Relaxed surfaces of RbNaCa2I6 (P-31m)

Miller indices refer to the conventional cell with roughly a = 7.8 Å, c = 8.5 Å. A slab's termination, or an adsorbate's site, needn't be the most stable one. Unless it was free, the lattice is the bulk crystal's, which may come from another functional.

A (2-1-12) slab (8 Ca, 24 I, 4 Na and 4 Rb atoms), relaxed in r2SCAN+rVV10 with the first 20 atoms held:
40
Lattice="11.5254 0 0 0 13.4989 0 0 0 25.1313" pbc="T T F"
I 10.366 6.749 10.821
I 10.288 2.316 10.905
I 10.288 11.183 10.905
Na 0.985 0 11.13
Ca 0.985 4.5 11.13
Rb 6.748 6.749 11.13
Ca 0.985 8.999 11.13
I 3.208 2.316 11.355
I 3.13 6.749 11.44
I 3.208 11.183 11.355
I 7.73 0 13.692
I 7.653 4.434 13.776
I 7.653 9.065 13.776
Rb 4.113 0 14.001
Ca 9.876 2.25 14.001
Na 9.876 6.749 14.001
Ca 9.876 11.249 14.001
I 0.573 4.434 14.226
I 0.573 9.065 14.226
I 0.495 0 14.31
I 5.611 0 7.748
I 1.482 0 7.946
I 1.412 4.428 8.021
I 1.412 9.071 8.021
Rb 9.192 0 8.329
Ca 3.641 2.333 8.347
I 5.785 4.451 8.319
Na 3.632 6.749 8.259
I 5.785 9.047 8.319
Ca 3.641 11.166 8.347
I 5.076 2.298 16.812
Ca 7.22 4.417 16.784
Rb 1.669 6.749 16.802
Ca 7.22 9.082 16.784
I 5.076 11.201 16.812
Na 7.228 0 16.872
I 9.449 2.322 17.11
I 9.449 11.177 17.11
I 9.379 6.749 17.186
I 5.25 6.749 17.383

A (11-20) slab (6 Ca, 18 I, 3 Na and 3 Rb atoms), relaxed in r2SCAN+rVV10:
30
Lattice="8.4909 0 0 0 13.4989 0 0 0 26.3678" pbc="T T F"
I 1.732 2.261 7.91
I 1.744 6.749 7.91
I 1.732 11.238 7.91
Rb 4.203 0 9.29
Ca 0.316 4.503 9.346
Ca 0.316 8.996 9.346
Na 0.219 0 9.358
I 6.842 6.749 10.427
I 6.804 2.337 10.513
I 6.804 11.162 10.513
I 1.872 4.403 11.987
I 1.872 9.096 11.987
I 1.882 0 12.1
Ca 0 2.223 13.184
Na 0 6.749 13.184
Rb 4.245 6.749 13.184
Ca 0 11.276 13.184
I 6.609 0 14.268
I 6.619 4.403 14.381
I 6.619 9.096 14.381
I 1.687 2.337 15.855
I 1.649 6.749 15.941
I 1.687 11.162 15.855
Na 8.272 0 17.01
Ca 8.174 4.503 17.022
Ca 8.174 8.996 17.022
Rb 4.287 0 17.078
I 6.759 2.261 18.458
I 6.747 6.749 18.457
I 6.759 11.238 18.458

A (0001) slab (8 Ca, 24 I, 4 Na and 4 Rb atoms), relaxed in r2SCAN+rVV10:
40
Lattice="7.7936 0 0 0 13.4989 0 0 0 32.8818" pbc="T T F"
Rb 7.771 0 8.161
I 1.201 6.749 10.349
I 5.119 0 10.426
I 1.354 2.281 10.42
I 5.228 4.382 10.351
I 5.228 9.117 10.351
I 1.354 11.217 10.42
Na 3.88 6.749 11.988
Ca 7.759 4.547 12.138
Ca 7.759 8.952 12.138
Ca 3.934 2.298 12.233
Ca 3.934 11.201 12.233
Na 0.027 0 12.292
I 2.533 4.468 13.937
I 6.501 6.749 13.939
I 2.533 9.031 13.937
I 2.724 0 13.991
I 6.496 2.332 13.995
I 6.496 11.167 13.995
Rb 3.861 6.749 16.409
Rb 0.036 0 16.473
I 5.189 0 18.942
I 1.364 2.281 18.945
I 5.194 4.417 18.886
I 1.173 6.749 18.891
I 5.194 9.081 18.886
I 1.364 11.217 18.945
Ca 7.756 4.451 20.648
Na 3.869 6.749 20.59
Ca 7.756 9.048 20.648
Ca 3.931 2.203 20.744
Ca 3.931 11.296 20.744
Na 0.017 0 20.894
I 2.696 0 22.533
I 6.462 2.368 22.531
I 2.543 4.468 22.461
I 6.571 6.749 22.456
I 2.543 9.031 22.461
I 6.462 11.131 22.531
Rb 3.919 6.749 24.72

A (2-1-11) slab (6 Ca, 18 I, 3 Na and 3 Rb atoms), relaxed in r2SCAN+rVV10 with the first 10 atoms held:
30
Lattice="11.5254 0 0 3.6203 10.9421 0 0 0 25.2229" pbc="T T F"
I 9.305 1.253 11.492
I 4.112 8.44 11.492
I 6.67 4.818 11.596
Ca 6.255 1.744 11.96
Ca 3.62 5.391 11.96
Na 12.511 9.038 11.96
I 3.206 2.316 12.325
I 12.096 5.882 12.429
I 9.384 9.637 12.429
Rb 0.493 0.356 13.731
I 9.072 3.816 7.613
I 6.473 7.414 7.613
I 0.246 0.178 7.695
Na 6.066 4.382 8.196
Ca 8.931 0.94 8.455
Ca 3.698 8.184 8.455
I 12.131 8.764 8.768
I 5.843 1.286 8.941
I 3.056 5.144 8.941
Rb 9.322 6.735 9.673
Rb 7.662 5.536 14.94
I 6.727 2.041 15.119
I 4.05 5.746 15.119
I 12.937 9.346 15.128
Ca 12.533 6.23 15.425
Ca 9.851 9.941 15.425
Na 3.506 2.533 15.456
I 12.041 3.314 16.046
I 6.929 10.39 16.046
I 10.005 7.228 16.928

A (3-1-23) slab (24 Ca, 72 I, 12 Na and 12 Rb atoms), relaxed in r2SCAN+rVV10 with the first 46 atoms held:
120
Lattice="20.6199 0 0 2.9457 22.8619 0 0 0 27.2695" pbc="T T F"
I 16.75 0.915 11.638
I 18.223 12.345 11.638
Na 14.729 3.416 11.74
Na 16.201 14.847 11.74
I 12.707 5.917 11.842
I 14.18 17.348 11.842
I 12.202 1.501 12.288
I 13.674 12.932 12.288
Ca 10.31 3.985 12.371
I 8.332 6.403 12.381
Ca 11.783 15.416 12.371
I 9.805 17.834 12.381
Rb 8.837 9.985 12.687
Rb 10.31 21.416 12.687
I 7.87 2.137 12.994
Ca 5.891 4.555 13.003
I 9.342 13.568 12.994
Ca 7.364 15.986 13.003
I 4 7.039 13.087
I 5.473 18.47 13.087
I 3.494 2.622 13.533
I 4.967 14.053 13.533
Na 1.473 5.124 13.635
Na 2.946 16.555 13.635
I 20.071 7.625 13.737
I 21.544 19.056 13.737
I 19.566 3.209 14.183
I 21.039 14.639 14.183
Ca 17.674 5.693 14.266
I 15.696 8.111 14.276
Ca 19.147 17.124 14.266
I 17.169 19.542 14.276
Rb 14.729 0.262 14.582
Rb 16.201 11.693 14.582
I 15.234 3.845 14.889
Ca 13.256 6.263 14.898
I 16.707 15.276 14.889
Ca 14.729 17.693 14.898
I 11.364 8.747 14.982
I 12.837 20.178 14.982
I 10.859 4.33 15.427
I 12.331 15.761 15.427
Na 8.837 6.832 15.53
Na 10.31 18.263 15.53
I 6.816 9.333 15.632
I 8.288 20.764 15.632
I 14.933 10.626 7.844
Na 20.116 0.215 7.863
I 18.395 2.624 7.999
I 20.013 13.737 8.013
I 20.955 21.014 8.159
I 16.573 21.662 8.468
I 14.14 2.917 8.595
Ca 17.675 11.924 8.649
Ca 16.13 0.571 8.677
I 15.705 14.505 8.657
I 18.698 9.087 8.973
Rb 16.253 18.129 8.998
Ca 11.681 1.1 9.32
I 9.871 3.582 9.291
Ca 13.166 12.691 9.259
I 11.299 15.11 9.286
I 12.282 22.079 9.593
I 10.916 10.728 9.706
Na 7.405 1.682 9.834
Na 8.855 13.098 9.774
I 5.392 4.188 9.919
I 6.83 15.576 9.95
I 7.817 22.688 10.092
I 6.412 11.228 10.155
I 1.05 4.592 10.425
I 2.539 16.026 10.435
Rb 15.365 8.217 10.454
Ca 3.154 2.237 10.569
Rb 1.239 8.393 10.627
Ca 4.554 13.559 10.577
I 0.578 0.409 10.718
Rb 2.726 19.639 10.673
Ca 20.671 14.194 11.013
Ca 19.17 2.849 11.073
I 2.063 11.847 11.094
I 17.266 5.272 11.2
I 18.79 16.749 11.179
I 6.248 4.929 16.091
I 7.772 16.406 16.07
I 2.356 9.832 16.175
Ca 5.868 18.829 16.196
Ca 4.368 7.484 16.257
Rb 1.693 2.039 16.596
Rb 3.18 13.286 16.643
I 3.84 21.27 16.551
Ca 20.485 8.12 16.693
Ca 21.884 19.441 16.701
I 1.879 5.653 16.834
Rb 9.674 13.462 16.816
I 3.368 17.087 16.845
I 18.627 10.451 17.115
I 20.167 21.853 17.177
I 18.209 6.103 17.32
I 19.647 17.491 17.35
Na 17.633 19.996 17.435
Na 16.183 8.581 17.496
I 14.122 10.951 17.563
I 15.703 22.461 17.677
Ca 13.357 20.579 17.949
I 13.74 6.568 17.984
Ca 11.872 8.988 18.011
I 15.167 18.096 17.978
Rb 8.785 3.55 18.272
I 6.34 12.592 18.296
I 9.333 7.174 18.613
Ca 7.364 9.755 18.621
Ca 8.909 21.107 18.593
I 10.899 18.762 18.675
I 8.466 0.016 18.802
I 4.084 0.664 19.11
I 5.026 7.941 19.256
I 6.643 19.055 19.27
I 10.105 11.053 19.426
Na 4.922 21.463 19.407

A (3-1-23) slab (12 Ca, 36 I, 6 Na and 6 Rb atoms), relaxed in r2SCAN+rVV10 with the first 23 atoms held:
60
Lattice="11.5254 0 0 -2.6351 20.4509 0 0 0 27.1673" pbc="T T F"
I 8.478 16.496 11.638
Na 6.255 14.171 11.74
I 4.033 11.847 11.842
I 8.478 11.91 12.288
I 4.11 7.445 12.381
Ca 6.255 9.716 12.371
Rb 0.493 7.489 12.687
Ca 6.255 5.261 13.003
I 8.4 7.532 12.994
I 4.033 3.067 13.087
I 8.478 3.131 13.533
Na 6.255 0.806 13.635
I 1.398 18.932 13.737
I 5.843 18.995 14.183
I 1.475 14.531 14.276
Ca 3.62 16.802 14.266
Rb 9.383 14.574 14.582
Ca 3.62 12.347 14.898
I 5.765 14.618 14.889
I 1.398 10.153 14.982
I 5.843 10.216 15.427
Na 3.62 7.892 15.53
I 1.398 5.567 15.632
Na 8.715 19.96 7.911
I 6.544 17.922 7.986
I -0.493 18.133 8.19
I -0.651 13.67 8.331
I 6.738 13.672 8.575
Ca 8.874 15.976 8.685
Rb 2.905 13.681 9.036
I 6.677 9.353 9.259
Ca 8.917 11.437 9.332
I -0.443 9.369 9.538
Na 8.885 7.124 9.843
I 6.652 4.817 9.899
I -0.483 4.853 10.002
I 6.812 0.447 10.387
Ca 8.878 2.859 10.586
I 10.984 0.515 10.741
Rb 3.119 0.303 10.834
I 4.021 16.428 11.147
Ca 6.208 18.638 11.116
I 5.764 5.542 16.045
I 1.413 1.066 16.062
Ca 3.491 3.365 16.301
Ca 0.845 19.315 16.706
I 5.667 1.162 16.808
Rb 9.422 1.642 16.842
I -1.227 17.168 17.06
I 3.141 17.318 17.299
Na 0.969 14.967 17.448
I -1.129 12.658 17.571
Ca 1.092 10.641 18.009
I 3.264 12.797 17.965
Rb 7.516 7.898 18.095
I 9.653 4.841 18.41
Ca 0.866 6.167 18.608
I 3.209 8.347 18.583
I 2.84 3.943 19.253
I -0.761 8.705 19.487

A (21-30) slab (10 Ca, 30 I, 5 Na and 5 Rb atoms), relaxed in r2SCAN+rVV10 with the first 18 atoms held:
50
Lattice="8.4909 0 0 0 20.6199 0 0 0 29.4557" pbc="T T F"
I 6.701 8.332 12.902
Na 0 1.473 12.977
Rb 4.245 1.473 12.977
I 1.79 15.234 13.052
I 1.79 10.859 13.778
Ca 0 17.674 13.828
I 6.701 4 13.852
I 1.79 6.31 14.653
Ca 0 13.256 14.678
I 6.701 20.071 14.728
Na 0 8.837 15.528
Rb 4.245 8.837 15.528
I 6.701 15.696 15.453
I 1.79 1.978 15.603
I 1.79 18.223 16.329
Ca 0 4.419 16.379
I 6.701 11.364 16.404
I 1.79 13.674 17.204
I 1.236 0.502 7.581
I 1.638 16.617 8.554
Ca 8.347 2.733 9.052
I 1.5 12.194 9.384
I 6.704 5.155 9.537
Ca 0.203 19.028 9.597
Rb 4.094 14.581 10.345
I 6.616 0.665 10.412
I 1.71 7.842 10.427
Na 0.089 14.687 10.458
I 1.814 3.444 11.231
I 6.724 17.164 11.212
Ca 0.141 10.269 11.284
Ca 8.464 5.917 12.02
I 6.692 12.649 12.137
I 1.842 19.555 12.122
I 6.619 6.788 17.247
Ca 0.022 20.576 17.357
I 6.644 2.434 17.885
Na 8.382 16.263 18.038
I 1.725 9.383 18.232
Rb 4.352 16.202 18.156
I 1.828 5.203 18.843
Ca 8.344 11.831 18.925
I 6.753 18.717 18.996
Ca 8.258 7.409 19.744
I 1.76 0.657 19.866
I 6.966 14.306 19.95
Na 0.04 3.074 20.252
Rb 4.292 3.126 20.405
I 6.998 9.9 20.878
I 6.986 5.303 21.605

A (4-2-21) slab (12 Ca, 36 I, 6 Na and 6 Rb atoms), relaxed in r2SCAN+rVV10 with the first 27 atoms held:
60
Lattice="13.4989 0 0 6.7495 17.4231 0 0 0 27.2477" pbc="T T F"
I 6.749 14.534 11.59
Rb 6.749 3.266 11.748
I 11.183 14.508 11.702
I 15.815 14.508 11.702
I 4.434 9.448 11.795
I 9.065 9.448 11.795
I 13.499 9.422 11.906
Na 6.749 7.404 12.698
Ca 11.249 7.404 12.698
Ca 15.749 7.404 12.698
I 13.499 5.387 13.489
I 4.434 5.361 13.601
I 9.065 5.361 13.601
Rb 6.749 11.542 13.647
I 2.316 0.3 13.694
I 11.183 0.3 13.694
I 6.749 0.275 13.805
Na 6.749 15.68 14.597
Ca 11.249 15.68 14.597
Ca 15.749 15.68 14.597
I 13.499 13.662 15.388
Rb 13.499 2.395 15.546
I 9.065 13.637 15.5
I 17.932 13.637 15.5
I 11.183 8.576 15.593
I 15.815 8.576 15.593
I 6.749 8.55 15.704
I 6.749 10.042 7.667
I 11.252 10.105 7.832
I 15.745 10.105 7.832
Na 13.499 8.272 8.891
Ca 4.51 8.441 8.924
Ca 8.988 8.441 8.924
I 13.499 0.306 9.119
I 6.749 6.316 9.622
Rb 13.499 12.267 9.735
I 4.381 1.071 9.828
I 9.118 1.071 9.828
I 11.135 6.237 9.758
I 15.863 6.237 9.758
Rb 13.499 3.588 10.335
Ca 9.042 16.571 10.866
Ca 17.956 16.571 10.866
Na 13.499 16.724 10.886
Ca 4.492 6.423 16.478
Ca 9.006 6.423 16.478
Na 13.499 6.477 16.521
I 2.259 4.656 17.449
I 11.24 4.656 17.449
I 11.116 16.921 17.427
I 15.882 16.921 17.427
I 6.749 16.839 17.578
I 6.749 4.847 17.715
Rb 13.499 10.905 17.661
Ca 9.035 14.778 18.353
Ca 17.963 14.778 18.353
Na 13.499 15.026 18.411
I 11.273 13.092 19.462
I 15.724 13.092 19.462
I 6.749 13.198 19.588

A (2-1-11) slab (12 Ca, 36 I, 6 Na and 6 Rb atoms), relaxed in r2SCAN+rVV10 with the first 22 atoms held:
60
Lattice="11.5254 0 0 4.2849 21.8842 0 0 0 26.5249" pbc="T T F"
Rb 5.763 4.163 11.492
Rb 13.668 15.105 11.492
I 0.492 2.502 12.794
I 5.684 9.689 12.794
I 8.397 13.444 12.794
I 13.589 20.632 12.794
I 3.049 6.124 12.898
I 10.954 17.066 12.898
Na 8.89 1.904 13.262
Ca 11.525 5.551 13.262
Ca 2.635 9.198 13.262
Na 5.27 12.846 13.262
Ca 7.905 16.493 13.262
Ca 10.54 20.14 13.262
I 11.111 8.626 13.627
I 7.491 19.568 13.627
I 5.764 1.306 13.731
I 8.476 5.06 13.731
I 13.669 12.248 13.731
I 4.856 16.002 13.731
Rb 8.398 10.586 15.033
Rb 4.777 21.528 15.033
I 11.382 0.127 8.262
I 8.114 10.738 8.828
I 5.57 6.985 9.097
I 10.896 14.365 9.143
I 2.964 3.137 9.266
I 13.684 18.088 9.259
Na 10.643 17.336 9.622
Ca 11.545 2.88 9.781
Na 2.614 6.417 9.756
Ca 5.318 9.922 9.778
Ca 8.026 13.591 9.762
Ca 13.182 21.018 9.763
I 8.451 2.187 10.127
I 4.929 13.143 10.078
Rb 6.551 20.312 10.146
I 10.136 20.479 10.144
I 11.022 5.84 10.157
I 2.261 9.62 10.189
I 7.461 16.765 10.176
I 11.9 5.129 16.336
I 10.984 19.869 16.349
I 9.232 1.606 16.447
I 3.138 8.909 16.368
I 5.709 12.563 16.398
I 8.309 16.155 16.381
Rb 11.895 16.322 16.379
Ca 8.843 4.828 16.747
Ca 2.615 11.869 16.744
Ca 6.134 1.159 16.763
Na 11.547 8.333 16.769
Ca 5.264 15.616 16.762
Na 7.803 19.297 16.902
I 11.196 11.613 17.258
I 4.762 18.546 17.266
I 3.265 0.385 17.382
I 8.59 7.764 17.428
I 6.047 4.011 17.697
I 14.304 14.623 18.263

A (3-1-22) slab (10 Ca, 30 I, 5 Na and 5 Rb atoms), relaxed in r2SCAN+rVV10 with the first 16 atoms held:
50
Lattice="11.5254 0 0 -0.9852 17.7225 0 0 0 26.6186" pbc="T T F"
I 11.032 0.932 11.701
Ca 10.54 4.013 11.852
I 10.126 7.099 12.109
I 2.064 4.501 12.323
Ca 1.65 7.587 12.58
I 1.158 10.668 12.73
I 4.699 7.974 13.138
Rb 4.777 2.3 13.309
Na 4.285 11.161 13.309
I 3.871 14.347 13.481
I 7.412 11.653 13.888
Ca 6.92 14.735 14.038
I 7.491 0.098 14.295
I 9.969 15.223 14.51
Ca 10.54 0.586 14.767
I 10.049 3.667 14.917
I 8.384 0.86 7.867
I 7.713 6.713 7.927
Ca 8.3 3.818 8.38
I 11.236 4.25 8.811
I 10.228 10.488 8.802
Na 10.672 7.394 8.905
Rb 10.135 16.354 8.965
I 1.407 14.05 9.25
I 2.216 7.973 9.521
Ca 1.535 10.975 9.737
I 4.625 11.604 10.086
Ca 4.168 14.712 10.485
I 3.745 17.693 10.464
Rb 7.38 9.201 10.741
I 7.269 14.978 10.877
Na 7.794 0.43 11.001
I 7.484 3.658 11.294
I 2.071 0.941 15.324
Na 1.761 4.169 15.617
I 1.301 7.344 15.741
Rb 1.19 13.12 15.877
Ca 4.402 7.609 16.133
I 4.824 4.628 16.155
I 3.945 10.717 16.532
Ca 7.035 11.347 16.881
I 6.353 14.348 17.097
I 7.163 8.272 17.369
Rb 9.96 5.967 17.654
Na 9.423 14.928 17.714
I 9.844 0.349 17.808
I 9.867 11.833 17.817
Ca 1.255 0.781 18.238
I 0.857 15.609 18.691
I 1.171 3.739 18.751

A (3-1-21) slab (10 Ca, 30 I, 5 Na and 5 Rb atoms), relaxed in r2SCAN+rVV10 with the first 19 atoms held:
50
Lattice="11.5254 0 0 -1.6498 15.8617 0 0 0 28.7507" pbc="T T F"
I 6.67 6.197 12.201
Ca 3.62 6.836 12.429
I 0.571 7.42 12.776
Rb 4.113 12.99 12.836
I 9.305 2.698 12.896
Ca 6.255 3.281 13.244
I 3.206 3.921 13.471
I -1.158 14.9 13.735
Na 7.241 15.588 14.058
I 5.764 0.414 14.381
I 1.399 11.393 14.645
Ca 9.876 12.032 14.872
I 6.826 12.616 15.22
Rb 0.493 2.324 15.279
I 4.035 7.894 15.339
Ca 0.985 8.477 15.687
I 9.461 9.117 15.914
I 6.747 4.234 16.178
Na 3.62 4.922 16.501
I 8.982 4.353 8.645
I 11.369 0.393 8.77
Na 6.024 4.91 9.393
I 3.104 5.618 9.561
Ca 8.869 1.633 10.052
I 5.835 1.958 10.369
Rb 2.326 2.218 10.445
I 1.339 13.528 10.378
Rb 9.475 7.485 10.477
Ca 9.925 13.92 10.867
I 6.854 14.545 11.043
I 4.054 9.656 11.237
Na 1.167 10.537 11.689
I 9.488 11.009 11.775
I 0.459 5.553 16.699
I 9.35 0.701 17.086
Ca 6.31 1.31 17.45
I 3.188 1.926 17.56
I -1.233 13.16 17.711
Rb 6.79 7.727 17.931
Ca 7.206 13.57 18.101
I 4.271 14.309 18.363
I 1.468 9.375 18.607
Na 9.972 10.206 18.993
I 3.937 6.11 19.452
Ca 0.78 6.514 19.615
I 7.035 10.968 19.576
I 6.483 2.437 20.333
Ca 3.618 3.229 20.263
I 9.525 7.345 20.268
I 0.829 3.83 21.163
